Relaxed surfaces of MgCd7O8 (P3m1)

Miller indices refer to the conventional cell with roughly a = 7.2 Å, c = 5.8 Å. A slab's termination, or an adsorbate's site, needn't be the most stable one. Unless it was free, the lattice is the bulk crystal's, which may come from another functional.

A (0001) slab (28 Cd, 4 Mg and 32 O atoms), relaxed in r2SCAN with the first 24 atoms held:
64
Lattice="7.1838 0 0 0 12.4427 0 0 0 25.5738" pbc="T T F"
Cd 1.75 1.011 11.965
Cd 5.433 1.011 11.965
Cd 0 4.148 11.999
Cd 3.592 4.2 11.965
Cd 1.841 7.232 11.965
Cd 5.342 7.232 11.965
Cd 0 10.422 11.965
Cd 3.592 10.369 11.999
O 3.592 0.023 12.583
O 1.816 3.099 12.583
O 5.368 3.099 12.583
O 0 6.245 12.583
O 1.776 9.32 12.583
O 5.408 9.32 12.583
O 0 0 12.787
O 3.592 6.221 12.787
Mg 0 0 14.753
Cd 3.592 0.032 14.8
Cd 1.824 3.095 14.8
Cd 5.36 3.095 14.8
Mg 3.592 6.221 14.753
Cd 0 6.253 14.8
Cd 1.768 9.316 14.8
Cd 5.416 9.316 14.8
O 0 2.026 7.917
Mg 0 0.35 9.013
Cd 1.651 3.002 8.963
Cd 5.533 3.002 8.963
O 3.592 4.132 9.432
Mg 3.592 6.082 9.395
Cd 1.695 9.348 9.49
Cd 5.489 9.348 9.49
O 0 10.663 9.49
Cd 3.592 12.441 9.549
Cd 0 6.311 9.56
O 1.986 7.188 9.594
O 5.197 7.188 9.594
O 3.592 10.28 9.667
O 1.726 0.86 9.773
O 5.458 0.86 9.773
O 0 4.254 9.791
O 0 4.126 15.078
O 1.958 7.204 15.127
O 5.226 7.204 15.127
O 3.592 4.304 15.214
O 3.592 10.39 15.173
O 0 10.548 15.232
O 1.65 0.915 15.32
O 5.534 0.915 15.32
O 0 6.33 17.315
Cd 0 4.233 17.411
Cd 0 10.082 17.442
Cd 1.993 1.111 17.504
Cd 5.191 1.111 17.504
Cd 3.592 4.213 17.539
Cd 1.9 7.225 17.473
Cd 5.284 7.225 17.473
Cd 3.592 10.428 17.487
O 1.761 3.129 17.72
O 5.423 3.129 17.72
O 1.843 9.334 17.756
O 5.341 9.334 17.756
O 3.592 6.213 18.162
O 3.592 12.421 18.197
